Relaxed crystal structures

CrIrO4 (Cmmm), relaxed in r2SCAN+U:
{"group": "Cmmm", "cell": {"a": 6.291, "b": 6.351, "c": 3.068}, "sites": [["Cr", "2a", 0, 0, 0], ["Ir", "2c", 0.5, 0, 0.5], ["O", "4h", 0.1936, 0, 0.5], ["O", "4i", 0, 0.3057, 0]]}
